Relaxed structures from a DFT study of MoO2(acac)2 adsorbed on Mo(110)

They can include metastable forms and reference structures, such as a clean host or a free molecule. Learned potentials proposed many of the starting structures, and made any amorphous part.

A slab (C10H14Mo101O6), relaxed in rev-vdW-DF2 with the first 50 atoms held:
131
Lattice="13.6343 0 0 -4.5448 12.8545 0 0 0 27.5" pbc="T T F"
Mo 0 0 6
Mo 2.727 0 6
Mo 5.454 0 6
Mo 8.181 0 6
Mo 10.907 0 6
Mo -0.909 2.571 6
Mo 1.818 2.571 6
Mo 4.545 2.571 6
Mo 7.272 2.571 6
Mo 9.998 2.571 6
Mo -1.818 5.142 6
Mo 0.909 5.142 6
Mo 3.636 5.142 6
Mo 6.363 5.142 6
Mo 9.089 5.142 6
Mo -2.727 7.713 6
Mo 0 7.713 6
Mo 2.727 7.713 6
Mo 5.454 7.713 6
Mo 8.181 7.713 6
Mo -3.636 10.284 6
Mo -0.909 10.284 6
Mo 1.818 10.284 6
Mo 4.545 10.284 6
Mo 7.272 10.284 6
Mo 0.909 1.286 8.226
Mo 3.636 1.286 8.226
Mo 6.363 1.286 8.226
Mo 9.089 1.286 8.226
Mo 11.816 1.286 8.226
Mo 0 3.856 8.226
Mo 2.727 3.856 8.226
Mo 5.454 3.856 8.226
Mo 8.181 3.856 8.226
Mo 10.907 3.856 8.226
Mo -0.909 6.427 8.226
Mo 1.818 6.427 8.226
Mo 4.545 6.427 8.226
Mo 7.272 6.427 8.226
Mo 9.999 6.427 8.226
Mo -1.818 8.998 8.226
Mo 0.909 8.998 8.226
Mo 3.636 8.998 8.226
Mo 6.363 8.998 8.226
Mo 9.089 8.998 8.226
Mo -2.727 11.569 8.226
Mo 0 11.569 8.226
Mo 2.727 11.569 8.226
Mo 5.454 11.569 8.226
Mo 8.181 11.569 8.226
Mo 8.176 0 10.445
Mo 9.983 2.573 10.42
Mo 3.655 5.129 10.444
Mo 0.918 5.168 10.431
Mo 11.792 5.155 10.448
Mo 0.003 7.716 10.441
Mo 6.362 12.832 10.441
Mo 2.72 0.004 10.463
Mo 1.822 2.57 10.473
Mo 4.546 2.574 10.46
Mo 7.273 2.576 10.457
Mo 12.714 2.572 10.472
Mo 6.362 5.147 10.453
Mo 9.102 5.136 10.47
Mo -2.718 7.696 10.48
Mo 2.744 7.711 10.461
Mo 5.462 7.715 10.458
Mo 8.193 7.707 10.463
Mo -0.908 10.27 10.455
Mo 1.816 10.276 10.455
Mo 4.548 10.277 10.463
Mo 7.288 10.278 10.457
Mo 9.989 10.282 10.468
Mo 0.916 12.847 10.453
Mo -4.543 12.852 10.491
Mo -0.019 3.93 12.535
Mo 1.864 6.444 12.535
Mo 3.706 1.208 12.577
Mo 6.386 1.267 12.604
Mo 9.076 1.267 12.584
Mo 11.703 1.319 12.587
Mo 5.423 3.843 12.602
Mo 8.158 3.837 12.565
Mo 4.55 6.406 12.605
Mo 7.257 6.426 12.568
Mo -1.796 8.991 12.585
Mo 0.915 8.997 12.594
Mo 3.657 8.998 12.592
Mo 6.391 9.017 12.604
Mo 9.104 9.035 12.586
Mo -2.649 11.544 12.58
Mo 0.039 11.537 12.613
Mo 2.721 11.56 12.613
Mo 5.447 11.558 12.555
Mo 2.76 3.794 12.662
Mo 10.871 3.833 12.724
Mo -0.877 6.396 12.738
Mo 10.025 6.379 12.698
Mo 8.244 11.618 12.699
Mo 0.938 1.273 12.804
O 12.946 0.46 13.944
O 1.26 3.085 13.9
C 11.251 5.386 14.636
H 9.286 6.601 14.594
O 11.21 3.982 14.723
Mo -0.584 2.493 14.776
C -1.093 6.015 15.004
H -1.156 7.09 15.218
C 10.026 6.031 15.269
H 9.403 5.249 15.727
O 0.815 1.421 15.838
C -0.091 5.354 15.756
O 11.623 1.752 16.032
O -0.045 4.09 15.972
H 10.309 6.788 16.014
H 1.978 5.794 16.058
H 0.914 7.229 16.192
H -2.289 12.057 16.152
C 0.999 6.157 16.409
H 5.267 12.657 16.411
C 0.563 0.41 16.605
C 11.72 0.675 16.737
C 12.921 0.003 17.01
C -2.759 12.513 17.041
C 10.414 0.16 17.264
H 2.522 0.357 17.464
H 0.965 5.991 17.497
H 8.316 11.973 17.643
H 9.849 0.979 17.732
H -2.99 11.727 17.77
H 6 12.193 17.978

A slab (C10H14Mo101O6), relaxed in rev-vdW-DF2 with the first 50 atoms held:
131
Lattice="13.6343 0 0 -4.5448 12.8545 0 0 0 27.5" pbc="T T F"
Mo 0 0 6
Mo 2.727 0 6
Mo 5.454 0 6
Mo 8.181 0 6
Mo 10.907 0 6
Mo -0.909 2.571 6
Mo 1.818 2.571 6
Mo 4.545 2.571 6
Mo 7.272 2.571 6
Mo 9.998 2.571 6
Mo -1.818 5.142 6
Mo 0.909 5.142 6
Mo 3.636 5.142 6
Mo 6.363 5.142 6
Mo 9.089 5.142 6
Mo -2.727 7.713 6
Mo 0 7.713 6
Mo 2.727 7.713 6
Mo 5.454 7.713 6
Mo 8.181 7.713 6
Mo -3.636 10.284 6
Mo -0.909 10.284 6
Mo 1.818 10.284 6
Mo 4.545 10.284 6
Mo 7.272 10.284 6
Mo 0.909 1.286 8.226
Mo 3.636 1.286 8.226
Mo 6.363 1.286 8.226
Mo 9.089 1.286 8.226
Mo 11.816 1.286 8.226
Mo 0 3.856 8.226
Mo 2.727 3.856 8.226
Mo 5.454 3.856 8.226
Mo 8.181 3.856 8.226
Mo 10.907 3.856 8.226
Mo -0.909 6.427 8.226
Mo 1.818 6.427 8.226
Mo 4.545 6.427 8.226
Mo 7.272 6.427 8.226
Mo 9.999 6.427 8.226
Mo -1.818 8.998 8.226
Mo 0.909 8.998 8.226
Mo 3.636 8.998 8.226
Mo 6.363 8.998 8.226
Mo 9.089 8.998 8.226
Mo -2.727 11.569 8.226
Mo 0 11.569 8.226
Mo 2.727 11.569 8.226
Mo 5.454 11.569 8.226
Mo 8.181 11.569 8.226
Mo -0.894 2.587 10.409
Mo 1.823 2.569 10.442
Mo 0.91 5.147 10.447
Mo 3.633 5.143 10.444
Mo 9.083 5.151 10.441
Mo 2.721 7.711 10.449
Mo 5.458 7.703 10.449
Mo -0.911 10.272 10.447
Mo 4.537 10.277 10.44
Mo -0.003 0.008 10.457
Mo 8.183 0.016 10.506
Mo 4.559 2.555 10.47
Mo 7.293 2.568 10.474
Mo 10.018 2.582 10.453
Mo 6.364 5.13 10.462
Mo -1.816 5.156 10.461
Mo 0.001 7.714 10.469
Mo 8.181 7.706 10.455
Mo 10.904 7.714 10.458
Mo -3.638 10.29 10.453
Mo 1.795 10.293 10.47
Mo 7.271 10.28 10.462
Mo -1.802 12.849 10.457
Mo 6.367 12.849 10.455
Mo 0.917 12.85 10.475
Mo 0.882 1.281 12.56
Mo 11.878 1.332 12.626
Mo 0.004 3.847 12.584
Mo 2.698 3.881 12.57
Mo 5.354 3.926 12.568
Mo 10.916 3.854 12.551
Mo -0.919 6.42 12.592
Mo 1.812 6.417 12.591
Mo 4.54 6.437 12.604
Mo 7.29 6.383 12.605
Mo 9.972 6.417 12.601
Mo 3.683 8.946 12.561
Mo -1.846 8.974 12.576
Mo 0.913 8.991 12.625
Mo 6.367 8.981 12.602
Mo 9.076 8.974 12.603
Mo -2.757 11.537 12.579
Mo 8.239 11.512 12.604
Mo 9.166 1.215 12.723
Mo 3.603 1.279 12.651
Mo 6.305 1.291 12.74
Mo 8.146 3.846 12.657
Mo 2.783 11.502 12.682
Mo 5.475 11.458 12.662
Mo -0.065 11.553 12.721
O 10.706 0.199 13.777
O 7.816 2.214 13.906
H 2.998 1.946 14.511
C 4.64 0.378 14.733
O 2.334 11.352 14.688
O 5.884 1.017 14.831
H 1.428 8.703 14.763
C 1.022 10.886 14.761
Mo 7.859 0.318 14.88
C -0.027 11.816 14.988
C 3.536 1.256 15.261
C 0.956 9.519 15.384
H -0.936 11.462 15.476
H -0.076 9.227 15.618
H 2.73 0.671 15.72
O 4.489 11.746 15.786
O 9.134 1.531 15.909
H 6.544 9.986 15.89
H 3.956 1.979 15.976
H 11.404 3.027 16.059
H 1.569 9.503 16.302
C 5.563 11.769 16.507
C 10.214 1.354 16.599
C 6.139 10.423 16.822
C 10.722 0.096 16.925
C 10.932 2.614 16.97
H 5.348 9.744 17.172
H 10.222 3.37 17.331
H 11.641 0.034 17.505
H 6.944 10.479 17.564
H 11.712 2.439 17.721

A slab (C10H14Mo101O6), relaxed in rev-vdW-DF2 with the first 50 atoms held:
131
Lattice="13.6343 0 0 -4.5448 12.8545 0 0 0 27.5" pbc="T T F"
Mo 0 0 6
Mo 2.727 0 6
Mo 5.454 0 6
Mo 8.181 0 6
Mo 10.907 0 6
Mo -0.909 2.571 6
Mo 1.818 2.571 6
Mo 4.545 2.571 6
Mo 7.272 2.571 6
Mo 9.998 2.571 6
Mo -1.818 5.142 6
Mo 0.909 5.142 6
Mo 3.636 5.142 6
Mo 6.363 5.142 6
Mo 9.089 5.142 6
Mo -2.727 7.713 6
Mo 0 7.713 6
Mo 2.727 7.713 6
Mo 5.454 7.713 6
Mo 8.181 7.713 6
Mo -3.636 10.284 6
Mo -0.909 10.284 6
Mo 1.818 10.284 6
Mo 4.545 10.284 6
Mo 7.272 10.284 6
Mo 0.909 1.286 8.226
Mo 3.636 1.286 8.226
Mo 6.363 1.286 8.226
Mo 9.089 1.286 8.226
Mo 11.816 1.286 8.226
Mo 0 3.856 8.226
Mo 2.727 3.856 8.226
Mo 5.454 3.856 8.226
Mo 8.181 3.856 8.226
Mo 10.907 3.856 8.226
Mo -0.909 6.427 8.226
Mo 1.818 6.427 8.226
Mo 4.545 6.427 8.226
Mo 7.272 6.427 8.226
Mo 9.999 6.427 8.226
Mo -1.818 8.998 8.226
Mo 0.909 8.998 8.226
Mo 3.636 8.998 8.226
Mo 6.363 8.998 8.226
Mo 9.089 8.998 8.226
Mo -2.727 11.569 8.226
Mo 0 11.569 8.226
Mo 2.727 11.569 8.226
Mo 5.454 11.569 8.226
Mo 8.181 11.569 8.226
Mo 2.739 0.025 10.444
Mo 10.898 0.001 10.449
Mo 12.722 2.569 10.439
Mo 11.795 5.117 10.418
Mo 8.191 7.689 10.448
Mo 9.992 10.279 10.441
Mo 5.459 0.007 10.468
Mo 1.822 2.573 10.46
Mo 4.541 2.584 10.455
Mo 7.27 2.574 10.468
Mo 9.991 2.564 10.457
Mo 3.638 5.144 10.46
Mo 6.363 5.142 10.463
Mo 9.08 5.136 10.462
Mo 0.9 5.154 10.471
Mo 0.009 7.702 10.479
Mo 2.733 7.71 10.46
Mo 5.465 7.712 10.461
Mo 10.906 7.682 10.453
Mo -0.902 10.309 10.462
Mo 1.837 10.268 10.451
Mo 4.549 10.281 10.455
Mo 7.28 10.276 10.473
Mo 3.63 12.848 10.456
Mo 9.073 12.853 10.466
Mo 10.911 3.844 12.55
Mo -1.766 9.034 12.531
Mo 6.379 1.29 12.58
Mo 9.088 1.279 12.602
Mo 11.793 1.287 12.612
Mo 0.813 1.373 12.584
Mo 2.738 3.817 12.608
Mo 5.441 3.841 12.602
Mo -0.012 3.883 12.61
Mo 8.181 3.878 12.595
Mo 1.866 6.385 12.612
Mo 4.555 6.42 12.598
Mo 7.31 6.447 12.6
Mo 3.627 8.993 12.604
Mo 6.37 8.988 12.575
Mo 0.071 11.543 12.622
Mo 2.724 11.547 12.602
Mo 5.462 11.57 12.598
Mo 3.584 1.263 12.673
Mo -0.895 6.34 12.732
Mo 10.04 6.535 12.671
Mo 0.968 8.944 12.65
Mo 9.154 9.04 12.657
Mo 8.126 11.618 12.655
Mo -2.768 11.659 12.652
O 9.499 10.609 13.894
O -1.234 12.408 13.922
O -0.558 8.777 14.26
C -0.582 7.382 14.653
Mo -1.901 10.463 14.79
C -1.972 6.855 14.852
H -1.988 5.815 15.203
H 1.41 7.451 15.5
C 10.694 7.652 15.555
C 0.394 7.126 15.779
O -2.824 8.917 15.766
O -0.23 10.8 15.914
O -2.915 11.827 15.911
H 9.406 5.955 15.955
H 0.429 6.053 16.014
H 8.647 7.562 16.198
H 2 12.298 16.222
H 0.88 1.526 16.336
C 9.574 6.982 16.304
C -0.031 11.847 16.647
H 0.092 7.683 16.687
C -2.373 12.724 16.671
C -1.013 12.784 17.001
C 1.388 12.017 17.099
C 1.21 0.901 17.184
H 9.833 6.962 17.377
H 1.784 11.061 17.47
H 0.313 0.408 17.584
H 3.847 0.756 17.637
H 1.658 1.546 17.949
H 1.494 12.791 17.867

A slab (C10H14Mo101O6), relaxed in rev-vdW-DF2 with the first 50 atoms held:
131
Lattice="13.6343 0 0 -4.5448 12.8545 0 0 0 27.5" pbc="T T F"
Mo 0 0 6
Mo 2.727 0 6
Mo 5.454 0 6
Mo 8.181 0 6
Mo 10.907 0 6
Mo -0.909 2.571 6
Mo 1.818 2.571 6
Mo 4.545 2.571 6
Mo 7.272 2.571 6
Mo 9.998 2.571 6
Mo -1.818 5.142 6
Mo 0.909 5.142 6
Mo 3.636 5.142 6
Mo 6.363 5.142 6
Mo 9.089 5.142 6
Mo -2.727 7.713 6
Mo 0 7.713 6
Mo 2.727 7.713 6
Mo 5.454 7.713 6
Mo 8.181 7.713 6
Mo -3.636 10.284 6
Mo -0.909 10.284 6
Mo 1.818 10.284 6
Mo 4.545 10.284 6
Mo 7.272 10.284 6
Mo 0.909 1.286 8.226
Mo 3.636 1.286 8.226
Mo 6.363 1.286 8.226
Mo 9.089 1.286 8.226
Mo 11.816 1.286 8.226
Mo 0 3.856 8.226
Mo 2.727 3.856 8.226
Mo 5.454 3.856 8.226
Mo 8.181 3.856 8.226
Mo 10.907 3.856 8.226
Mo -0.909 6.427 8.226
Mo 1.818 6.427 8.226
Mo 4.545 6.427 8.226
Mo 7.272 6.427 8.226
Mo 9.999 6.427 8.226
Mo -1.818 8.998 8.226
Mo 0.909 8.998 8.226
Mo 3.636 8.998 8.226
Mo 6.363 8.998 8.226
Mo 9.089 8.998 8.226
Mo -2.727 11.569 8.226
Mo 0 11.569 8.226
Mo 2.727 11.569 8.226
Mo 5.454 11.569 8.226
Mo 8.181 11.569 8.226
Mo 4.509 2.528 10.388
Mo 0.902 5.139 10.448
Mo -1.82 5.158 10.432
Mo 6.376 5.174 10.436
Mo -2.716 7.723 10.432
Mo 5.455 7.727 10.447
Mo 3.655 12.84 10.435
Mo 0.007 0.001 10.453
Mo 10.91 0.001 10.468
Mo 7.271 2.547 10.461
Mo 1.81 2.574 10.463
Mo 9.978 2.57 10.488
Mo 12.716 2.573 10.458
Mo 9.09 5.134 10.51
Mo 3.612 5.166 10.454
Mo 0.001 7.717 10.457
Mo 2.737 7.721 10.467
Mo 8.203 7.705 10.477
Mo -0.907 10.291 10.463
Mo 1.824 10.291 10.461
Mo 4.551 10.285 10.457
Mo 7.276 10.279 10.457
Mo 9.995 10.28 10.466
Mo -1.835 12.846 10.461
Mo 0.917 12.847 10.478
Mo 5.328 3.81 12.416
Mo 6.443 1.243 12.621
Mo 11.914 1.224 12.581
Mo 0.973 1.306 12.617
Mo 3.663 1.333 12.648
Mo 0.008 3.869 12.603
Mo -0.91 6.447 12.574
Mo 1.749 6.502 12.583
Mo -1.828 9.008 12.58
Mo 0.904 9.031 12.607
Mo 3.647 8.969 12.601
Mo 6.351 8.974 12.595
Mo 9.073 8.999 12.594
Mo -2.703 11.596 12.601
Mo 0.014 11.572 12.604
Mo 2.752 11.581 12.6
Mo 5.454 11.576 12.593
Mo 8.2 11.554 12.603
Mo 9.134 1.295 12.674
Mo 2.619 3.948 12.66
Mo 8.103 3.869 12.744
Mo 11.021 3.871 12.704
Mo 4.54 6.415 12.732
Mo 7.171 6.401 12.679
Mo 10.011 6.409 12.687
O 5.293 2.341 13.942
O 4.194 4.732 13.962
O 9.36 2.905 14.143
O 7.96 5.33 14.353
Mo 6.084 4.224 14.715
C 9.223 5.931 14.736
C 10.426 3.567 14.777
C 10.347 5.008 14.847
H 11.351 1.731 15.406
H 11.191 5.43 15.402
H 8.265 7.68 15.548
C 11.18 2.753 15.786
C 9.071 6.977 15.812
H 10.003 7.554 15.9
H 12.159 3.209 15.989
O 7.067 3.133 16.111
O 5.775 5.696 16.115
H 10.62 2.681 16.736
H 8.851 6.518 16.794
C 7.314 3.468 17.34
C 6.231 5.723 17.323
H 8.67 1.825 17.568
H 6.296 7.838 17.593
C 6.99 4.701 17.92
C 5.865 6.957 18.095
H 4.773 7.09 18.078
C 7.93 2.375 18.164
H 7.145 1.651 18.44
H 7.278 4.847 18.96
H 8.39 2.757 19.084
H 6.218 6.92 19.131
